Relaxed surfaces of ZnSc2O4 (Fd-3m)

Miller indices refer to the conventional cell with roughly a = 8.6 Å. A slab's termination, or an adsorbate's site, needn't be the most stable one. Unless it was free, the lattice is the bulk crystal's, which may come from another functional.

A (100) slab (48 O, 24 Sc and 12 Zn atoms), relaxed in LDA:
84
Lattice="8.5996 0 0 0 8.5996 0 0 0 27.7995" pbc="T T F"
Zn 7.525 1.075 8.315
O 2.198 0.144 8.514
O 4.252 2.006 8.514
O 0.149 2.299 8.519
O 6.594 4.348 8.515
O 8.455 6.402 8.515
O 6.3 8.45 8.519
Sc 2.285 2.159 8.614
Sc 0.009 4.435 8.616
Sc 6.441 6.315 8.616
Sc 4.165 8.59 8.614
O 1.978 4.128 8.667
O 4.471 6.621 8.667
Zn 5.353 3.246 9.495
Zn 1.096 7.503 9.495
O 2.098 2.219 10.632
O 0.07 4.247 10.635
Sc 2.176 4.323 10.634
Sc 4.274 6.426 10.634
O 6.38 6.502 10.635
O 4.352 8.53 10.632
O 8.492 0.105 10.704
O 6.557 2.045 10.704
Sc 0.038 2.185 10.738
Sc 6.412 8.564 10.738
O 4.24 4.363 10.754
O 2.21 6.386 10.754
Zn 3.225 1.075 11.779
Zn 7.525 5.375 11.781
O 6.515 0.069 12.756
O 8.535 2.081 12.756
Sc 6.441 2.162 12.809
Sc 4.297 4.306 12.817
O 2.225 4.372 12.757
Sc 2.153 6.444 12.817
O 4.225 6.378 12.757
Sc 0.009 8.587 12.809
O 4.384 2.222 12.896
O 6.385 4.224 12.915
O 0.064 6.526 12.915
O 2.066 8.528 12.896
Zn 1.105 3.225 13.9
Zn 5.345 7.525 13.9
O 6.385 2.226 14.884
O 4.384 4.228 14.904
O 2.066 6.522 14.904
O 0.064 8.524 14.884
Sc 2.153 0.006 14.982
O 4.225 0.072 15.042
O 2.225 2.078 15.042
Sc 4.297 2.144 14.982
Sc 6.441 4.287 14.991
O 8.535 4.368 15.043
O 6.515 6.381 15.043
Sc 0.009 6.462 14.991
Zn 7.525 1.075 16.018
Zn 3.225 5.375 16.02
O 2.21 0.063 17.046
O 4.24 2.086 17.046
Sc 0.038 4.264 17.061
O 6.557 4.405 17.095
O 8.492 6.345 17.095
Sc 6.412 6.485 17.061
Sc 4.274 0.024 17.166
Sc 2.176 2.126 17.166
O 0.07 2.202 17.165
O 2.098 4.231 17.168
O 4.352 6.519 17.168
O 6.38 8.547 17.165
Zn 5.353 3.204 18.305
Zn 1.096 7.546 18.305
O 1.978 2.322 19.132
O 4.471 8.428 19.132
Sc 6.441 0.135 19.183
Sc 0.009 2.015 19.183
Sc 2.285 4.291 19.186
Sc 4.165 6.459 19.186
O 8.455 0.048 19.285
O 6.594 2.102 19.285
O 0.149 4.151 19.281
O 4.252 4.444 19.286
O 2.198 6.306 19.286
O 6.3 6.599 19.281
Zn 7.525 5.375 19.485

A (311) slab (32 O, 16 Sc and 8 Zn atoms), relaxed in LDA with the first 22 atoms held:
56
Lattice="6.0809 0 0 -3.0404 10.084 0 0 0 25.2716" pbc="T T F"
Sc 1.52 2.292 10.756
Sc 0 7.334 10.756
Sc 3.04 7.334 10.756
Zn 4.561 0.458 11.08
O -1.52 8.648 11.296
O 1.52 8.586 11.426
O 0.102 3.636 11.469
O 2.939 3.636 11.469
Sc 1.52 5.042 12.053
O 0.102 6.448 12.636
O 2.939 6.448 12.636
O 1.52 1.498 12.679
O 4.561 1.436 12.809
Zn -1.52 9.626 13.025
Sc 0 2.75 13.349
Sc 3.04 2.75 13.349
Sc 1.52 7.792 13.349
Zn -1.52 5.959 13.673
O 1.52 4.064 13.889
O 4.561 4.003 14.019
O 0.102 9.137 14.062
O 2.939 9.137 14.062
O 3.044 5.665 7.405
O 4.576 0.623 7.56
O 1.525 0.674 7.733
Sc -1.737 6.753 8.134
Sc -0.051 1.835 8.223
Sc 3.105 1.825 8.199
Zn 1.474 8.994 8.271
O 4.558 3.122 8.737
Zn 2.057 4.902 8.735
O 1.531 3.108 8.81
O -0.144 8.132 8.753
O 3.137 8.206 8.822
Sc -1.503 9.638 9.379
O 0.096 0.931 10.02
O 2.961 0.93 10.012
O -1.545 6.064 9.985
O 1.525 6.037 10.204
Zn 4.582 4.053 10.432
Sc 4.51 0.412 14.719
O -0.142 1.886 15.199
O 3.148 1.912 15.223
O 1.612 6.993 15.26
O -1.46 6.886 15.405
Zn 1.631 5.063 15.72
Zn 1.492 1.155 15.771
Sc 4.548 3.303 15.93
Sc 3.159 8.325 15.873
Sc 0.064 8.257 16.21
O -1.476 9.548 16.418
O 1.642 9.489 16.386
O -0.022 4.445 16.528
O 3.265 4.609 16.653
Sc -1.238 5.824 17.126
O -0.328 7.296 17.814

A (210) slab (48 O, 24 Sc and 12 Zn atoms), relaxed in LDA with the first 34 atoms held:
84
Lattice="8.5996 0 0 -4.2998 9.6147 0 0 0 26.5663" pbc="T T F"
O -0.072 5.737 11.232
Sc 0 0.961 11.328
O 2.078 1.058 11.296
Sc -2.15 5.769 11.328
O 6.522 0.865 11.36
O 4.372 5.801 11.425
Zn -1.075 9.134 11.809
O 0.072 2.852 12.193
Sc 2.15 2.884 12.29
O -2.222 7.595 12.322
Sc 4.3 7.692 12.29
O 2.222 7.788 12.257
O 4.228 2.917 12.386
Zn 1.075 6.25 12.77
O 6.378 4.904 13.219
O 4.228 9.583 13.154
O 4.372 0.032 13.347
Sc 6.45 0 13.251
O 2.222 4.711 13.283
Sc 4.3 4.807 13.251
Zn -1.075 3.365 13.732
O 4.372 6.698 14.116
O 6.378 1.826 14.245
Sc 4.3 1.923 14.212
O 2.222 2.019 14.18
Sc -2.15 6.73 14.212
O -0.072 6.762 14.309
Zn 1.075 0.481 14.693
O 4.228 3.814 15.077
O 2.078 8.75 15.142
Sc 2.15 3.846 15.174
O -2.078 8.557 15.206
Sc 0 8.653 15.174
O 0.072 3.878 15.27
O 2.43 2.606 7.403
O 6.163 3.064 7.447
Sc 4.167 3.268 7.642
Zn 7.083 1.708 8.335
O 6.245 0.039 8.489
Sc 6.437 4.785 8.484
O 4.412 4.972 8.451
O -1.936 9.612 8.496
O -0.185 4.894 8.637
Sc 4.297 0.223 8.731
Sc 2.004 1.935 9.124
O 4.195 2.059 9.345
O -1.998 6.654 9.428
Zn -2.864 8.31 9.394
O -0.021 1.95 9.478
Sc 0.135 6.624 9.494
O 2.071 6.792 9.495
Zn 3.185 5.292 9.899
Sc 2.225 8.597 10.229
O 6.497 3.943 10.322
O 0.097 8.615 10.263
O 2.043 3.712 10.358
Sc 0.016 3.841 10.35
O 4.257 8.691 10.474
Zn 5.38 2.416 10.917
Zn 3.27 7.265 15.682
O 4.401 0.899 16.033
Sc 6.547 0.978 16.062
O 2.227 5.666 16.211
O -2.059 5.902 16.165
O -0.002 1.032 16.278
Sc 0.046 5.778 16.269
Zn 5.364 4.381 16.601
O 6.534 2.838 16.98
O 2.119 2.965 17.068
O -0.182 7.71 17.064
Sc -2.345 7.787 17.054
O 4.288 7.826 17.228
Sc 0.009 2.971 17.258
Zn 3.069 1.419 17.603
Sc 2.562 4.707 17.938
O 6.513 0.198 17.951
O 0.472 4.792 17.954
O -2.349 9.496 18.049
Sc -0.036 0.092 18.071
Zn 0.435 9.12 18.114
O 4.403 4.194 18.255
Sc 6.053 2.136 18.747
O -0.519 1.936 18.909
O 4.366 1.145 18.99

A (310) slab (64 O, 32 Sc and 16 Zn atoms), relaxed in LDA with the first 42 atoms held:
112
Lattice="8.5996 0 0 0 13.5972 0 0 0 25.2344" pbc="T T F"
Sc 4.3 0 10.94
O 2.222 0.091 10.895
Sc 0 6.799 10.94
O 2.078 6.89 10.895
O 6.522 6.708 10.986
O 6.378 13.506 10.986
O 4.228 1.994 11.529
O 0.072 8.793 11.529
Sc 2.15 2.04 11.62
Zn 3.225 5.439 11.62
Sc 2.15 8.838 11.62
Zn 1.075 12.238 11.62
O 0.072 2.085 11.711
O 4.228 8.884 11.711
O 2.078 3.988 12.346
Sc 0 4.079 12.3
O 6.522 4.17 12.255
O 2.222 10.787 12.346
Sc 4.3 10.878 12.3
O 6.378 10.969 12.255
O 8.528 6.073 12.889
O 4.372 12.872 12.889
Zn 5.375 2.719 12.98
Sc 6.45 6.119 12.98
Zn 7.525 9.518 12.98
Sc 6.45 12.917 12.98
O 4.372 6.164 13.071
O 8.528 12.963 13.071
O 2.078 1.451 13.614
O 2.222 8.249 13.614
O 6.522 1.269 13.705
Sc 0 1.36 13.66
O 6.378 8.067 13.705
Sc 4.3 8.158 13.66
O 0.072 3.354 14.249
O 4.228 10.152 14.249
Zn 3.225 0 14.34
Sc 2.15 3.399 14.34
Zn 1.075 6.799 14.34
Sc 2.15 10.198 14.34
O 4.228 3.445 14.431
O 0.072 10.243 14.431
O 8.547 4.089 7.466
O 4.352 10.887 7.466
O 4.704 3.465 7.634
O 8.195 10.264 7.634
Sc 6.704 3.425 7.718
Sc 6.196 10.224 7.718
Zn 8.235 5.847 8.144
Zn 4.664 12.646 8.144
O 2.322 5.553 8.217
O 1.978 12.352 8.217
O 6.371 5.319 8.309
Sc 4.306 5.387 8.255
O 6.528 12.118 8.309
Sc 8.594 12.186 8.255
O 0.003 0.561 8.794
O 4.296 7.36 8.794
O 4.116 0.655 8.912
Zn 1.282 4.028 8.862
O 0.183 7.453 8.912
Zn 3.018 10.826 8.862
Sc 1.971 0.586 8.973
Sc 2.328 7.385 8.973
O 2.258 2.564 9.546
Sc 4.334 2.639 9.461
O 6.456 2.767 9.535
O 2.042 9.363 9.546
Sc 8.565 9.438 9.461
O 6.444 9.565 9.535
O 4.335 4.65 10.125
O 8.564 11.448 10.125
Zn 7.583 1.296 10.29
O 8.502 4.839 10.294
Zn 5.316 8.094 10.29
O 4.398 11.637 10.294
Sc 6.39 4.756 10.355
Sc 6.509 11.555 10.355
O 6.371 5.596 14.96
O 6.528 12.394 14.96
O 2.213 5.344 15.061
Sc 4.35 5.422 15.084
O 2.087 12.142 15.061
Sc 8.55 12.221 15.084
O 0.005 0.63 15.598
O 4.295 7.429 15.598
Zn 7.509 4.125 15.695
Zn 5.39 10.924 15.695
O 4.335 0.702 15.787
O 8.564 7.5 15.787
Sc 6.539 0.773 15.923
Sc 6.36 7.572 15.923
O 6.355 2.726 16.139
O 6.544 9.525 16.139
Sc 4.443 2.742 16.3
O 2.266 2.768 16.341
Sc 8.456 9.541 16.3
O 2.034 9.566 16.341
Zn 1.475 1.091 16.706
Zn 2.824 7.89 16.706
O 4.117 4.609 16.883
O 0.183 11.407 16.883
O 0.125 4.692 17.046
Sc 2.14 4.771 17.022
O 4.175 11.491 17.046
Sc 2.16 11.569 17.022
Sc 8.538 6.524 17.582
Sc 4.362 13.322 17.582
O 6.085 0.437 17.753
O 1.95 6.648 17.772
O 6.814 7.236 17.753
O 2.35 13.447 17.772

A (111) slab (48 O, 24 Sc and 12 Zn atoms), relaxed in LDA:
84
Lattice="6.0809 0 0 0 10.5324 0 0 0 29.795" pbc="T T F"
Sc 4.561 2.619 7.591
O 4.561 1.047 8.614
O 3.172 3.389 8.6
O 5.949 3.389 8.6
Zn 4.561 9.625 8.684
Zn 1.52 4.334 8.753
O 1.52 6.123 8.805
O 0.066 8.777 8.762
O 2.974 8.777 8.762
O 4.561 6.061 8.926
O 1.52 0.957 8.968
Sc 0.014 7.042 9.765
Sc 3.027 7.042 9.765
Sc 1.52 9.623 9.791
Sc 0.03 1.71 10.028
Sc 3.01 1.71 10.028
Sc 4.561 4.445 10.025
O 1.52 7.901 10.995
O 0.068 0.061 11.149
O 2.973 0.061 11.149
O 1.52 2.568 11.128
O 4.561 2.624 11.052
O 3.133 5.295 11.138
O 5.988 5.295 11.138
O 4.561 7.793 11.1
Zn 4.561 9.599 11.834
Zn 1.52 4.447 11.856
Sc 1.52 0.802 12.446
Sc 4.561 6.225 12.369
Zn 1.52 7.892 12.945
Zn 4.561 2.636 13.054
O 0.108 1.686 13.695
O 2.933 1.686 13.695
O 4.561 4.516 13.683
O 3.141 6.974 13.684
O 5.981 6.974 13.684
O 1.52 9.756 13.707
O 1.52 4.387 13.796
O 4.561 9.655 13.802
Sc 1.52 2.633 14.898
Sc 3.049 5.275 14.869
Sc 6.072 5.275 14.869
Sc 4.561 7.899 14.898
Sc 3.049 10.523 14.926
Sc 6.072 10.523 14.926
O 1.52 0.879 15.999
O 4.561 6.144 15.993
O 4.561 0.75 16.112
O 0.108 3.581 16.1
O 2.933 3.581 16.1
O 1.52 6.043 16.088
O 3.141 8.825 16.111
O 5.981 8.825 16.111
Zn 4.561 2.63 16.741
Zn 1.52 7.906 16.85
Sc 1.52 4.464 17.349
Sc 4.561 9.573 17.426
Zn 1.52 0.82 17.939
Zn 4.561 6.199 17.961
O 0.068 5.205 18.646
O 2.973 5.205 18.646
O 4.561 2.642 18.743
O 1.52 2.698 18.667
O 4.561 8.005 18.695
O 3.133 10.504 18.657
O 5.988 10.504 18.657
O 1.52 7.898 18.8
Sc 4.561 0.821 19.77
Sc 0.03 3.557 19.767
Sc 3.01 3.557 19.767
Sc 1.52 6.175 20.004
Sc 0.014 8.756 20.03
Sc 3.027 8.756 20.03
O 1.52 4.309 20.827
O 4.561 9.738 20.869
Zn 1.52 0.932 21.042
O 0.066 7.022 21.033
O 2.974 7.022 21.033
O 1.52 9.675 20.99
Zn 4.561 6.174 21.111
O 3.172 1.877 21.195
O 5.949 1.877 21.195
O 4.561 4.219 21.181
Sc 4.561 2.647 22.204

A (310) slab (64 O, 32 Sc and 16 Zn atoms), relaxed in LDA:
112
Lattice="8.5996 0 0 0 13.5972 0 0 0 25.8688" pbc="T T F"
O 6.101 5.191 7.491
O 2.49 5.623 7.489
Sc 4.452 5.938 7.855
O 0.006 0.634 8.139
Sc 2.065 7.454 8.212
O 4.182 7.91 8.236
Sc 1.818 0.821 8.322
O 3.923 0.797 8.285
O 0.146 7.613 8.358
Zn 1.541 4.424 8.565
Sc 4.372 2.634 8.936
O 2.014 9.418 8.896
Sc 8.525 9.534 8.948
O 6.517 9.667 8.883
Zn 3.896 9.822 8.861
O 2.198 2.702 8.953
O 6.303 2.665 9
Sc 6.573 4.579 9.256
Zn 7.513 1.291 9.475
O 4.368 4.718 9.461
O 0.006 4.797 9.611
Zn 5.622 8.154 9.644
O 8.522 11.42 9.56
O 4.422 11.495 9.585
Sc 6.571 11.532 9.625
Sc 4.218 13.51 10.025
O 2.077 6.863 10.143
O 2.133 0.09 10.184
O 6.521 6.6 10.194
Sc 8.557 6.787 10.196
O 6.291 13.462 10.225
O 4.218 1.928 10.807
O 0.022 8.786 10.832
Zn 3.24 5.405 10.928
Sc 2.084 8.827 10.932
O 4.191 8.934 10.933
Zn 1.028 12.223 10.892
Sc 2.179 2.031 11.008
O 0.102 2.063 11.048
O 6.53 4.129 11.495
Sc 8.569 4.047 11.569
Sc 4.253 10.921 11.648
O 6.356 11.001 11.567
O 2.073 3.99 11.65
O 2.182 10.76 11.652
O 4.305 12.895 12.112
Zn 5.345 2.748 12.228
Sc 6.403 6.024 12.174
O 8.5 6.06 12.159
Sc 6.374 13.001 12.216
O 4.35 6.165 12.334
Zn 7.491 9.539 12.289
O 8.477 12.981 12.346
O 6.358 8.047 12.896
O 2.195 8.213 12.872
Sc 4.292 8.153 12.915
O 6.495 1.305 12.996
Sc 8.592 1.365 12.954
O 2.058 1.471 12.972
O 0.05 3.353 13.535
O 4.177 10.135 13.523
Zn 1.046 6.77 13.641
Zn 3.191 13.576 13.58
Sc 2.103 3.494 13.694
O 4.201 3.458 13.71
Sc 2.074 10.114 13.653
O 0.005 10.22 13.757
O 6.373 5.528 14.219
Sc 8.553 12.194 14.22
O 6.482 12.356 14.217
Sc 4.269 5.471 14.3
O 2.056 12.114 14.302
O 2.23 5.389 14.374
O 4.402 7.455 14.821
O 8.491 0.584 14.935
Sc 6.384 0.691 14.937
Zn 7.54 4.113 14.941
Sc 6.479 7.487 14.861
O 4.321 0.732 15.036
Zn 5.328 10.893 14.977
O 8.518 7.59 15.061
O 1.991 9.653 15.643
Sc 4.258 2.731 15.673
O 6.377 2.655 15.726
O 2.221 2.918 15.674
O 6.433 9.428 15.685
Sc 8.518 9.605 15.843
Zn 1.322 1.364 16.225
Sc 2.271 11.583 16.244
O 4.306 4.722 16.258
O 0.122 11.62 16.284
O 4.222 11.695 16.309
O 0.068 4.8 16.408
Zn 3.214 8.228 16.394
Sc 2.273 4.939 16.613
O 6.498 6.816 16.916
Sc 0.072 6.884 16.933
O 2.003 6.853 16.869
Sc 4.225 13.582 16.92
O 6.314 0.1 16.972
Zn 8.195 13.293 17.008
O 2.217 13.449 16.985
Zn 5.841 5.094 17.304
O 4.446 1.905 17.511
Sc 6.118 8.697 17.547
O 8.482 1.608 17.633
O 8.222 8.721 17.584
Sc 6.365 2.064 17.657
O 4.306 8.884 17.73
Sc 0.153 3.58 18.013
O 6.79 3.895 18.379
O 1.801 4.327 18.378

A (531) slab (64 O, 32 Sc and 16 Zn atoms), relaxed in LDA with the first 41 atoms held:
112
Lattice="10.5324 0 0 -1.7554 10.385 0 0 0 26.5045" pbc="T T F"
O 5.149 9.772 11.133
O 0 9.732 11.206
Sc 0 2.67 11.46
Sc -0.878 7.863 11.46
Sc 4.388 7.863 11.46
O 8.777 5.994 11.714
O 4.447 0.633 11.811
O 3.628 5.954 11.786
O 9.713 0.811 11.908
Zn 3.511 2.374 12.005
Sc 1.755 9.198 12.186
Zn 1.755 5.638 12.368
O 6.085 7.2 12.465
O 1.638 2.057 12.586
O 0.819 7.379 12.562
O 7.022 2.017 12.659
Sc 0.878 0.148 12.913
Sc 6.144 0.148 12.913
Sc 5.266 5.341 12.913
O 8.894 8.625 13.24
O 3.511 8.664 13.167
O 9.713 3.303 13.264
O 4.447 3.482 13.362
Zn 8.777 5.044 13.458
Sc 8.777 1.484 13.64
Zn 7.022 8.308 13.822
O 0.819 9.87 13.918
O 6.904 4.728 14.04
O 6.085 10.049 14.016
O 1.755 4.688 14.113
Sc 0.878 2.819 14.367
Sc 6.144 2.819 14.367
Sc 0 8.011 14.367
O 0 0.95 14.621
O 5.384 0.91 14.694
O 4.447 5.973 14.718
O -0.819 6.152 14.815
Zn 3.511 7.715 14.912
Sc 3.511 4.154 15.094
Zn 3.511 0.593 15.275
O 7.841 2.156 15.372
O 7.959 2.8 7.47
O 2.642 3.08 7.653
Sc 7.206 1.074 8.031
O 4.298 9.804 8.035
Zn 7.154 4.355 8.165
O -0.907 9.556 8.177
O 5.323 4.234 8.378
O -0.109 4.283 8.373
Sc 4.183 2.523 8.516
Sc 9.664 2.47 8.564
Sc 8.892 7.965 8.579
Zn 4.782 8.253 8.628
O 8.799 0.603 8.901
O 7.966 5.93 8.926
O 3.56 0.674 9.019
O 2.697 5.748 9.025
Sc 1.741 3.921 9.077
Zn 1.715 0.358 9.334
O 6.119 1.783 9.515
Zn 1.706 7.141 9.616
O 0.765 2.042 9.687
O -0.163 7.136 9.659
O 5.297 7.017 9.76
Sc 5.106 0.06 9.909
Sc 4.371 5.101 9.883
Sc -0.871 5.15 9.944
O 3.477 3.315 10.269
O 8.843 3.253 10.302
O 7.956 8.339 10.328
O 2.719 8.517 10.451
Zn 7.032 10.087 10.591
Sc 7.068 6.472 10.719
Zn 6.976 2.933 10.889
O 0.76 4.575 11.047
O 6.113 4.706 11.149
O 2.577 2.332 15.541
O 1.676 7.388 15.499
Sc 6.189 5.637 15.717
O 7.011 7.503 15.689
Sc 7.031 0.203 15.759
Sc 0.854 5.521 15.821
O 5.276 3.67 16.064
O 0.116 3.554 16.203
O -0.768 8.685 16.249
Zn 0.039 0.011 16.342
O 4.579 8.737 16.364
Sc 8.855 6.897 16.608
Zn 8.778 3.259 16.667
O 7.899 5.016 16.666
O 2.566 4.746 16.845
O 1.858 10.061 17.014
O 6.933 10.239 17.046
Sc 1.735 2.908 17.284
Zn 4.874 2.4 17.394
O 0.019 6.318 17.441
O 6.106 0.959 17.527
Sc 0.973 8.059 17.529
Zn 3.65 6.044 17.647
Sc 6.317 8.206 17.594
O 0.849 1.152 17.698
O 5.537 5.99 17.724
Sc 3.584 9.359 17.99
O 2.842 7.578 18.206
O 3.329 2.274 18.418
Sc 7.235 5.132 18.434
O 7.779 7.028 18.365
Sc 2.468 0.428 18.501
Sc 7.805 0.927 18.483
O 7.922 2.989 18.481
O 5.376 9.425 18.952
O 0.701 9.079 19.17
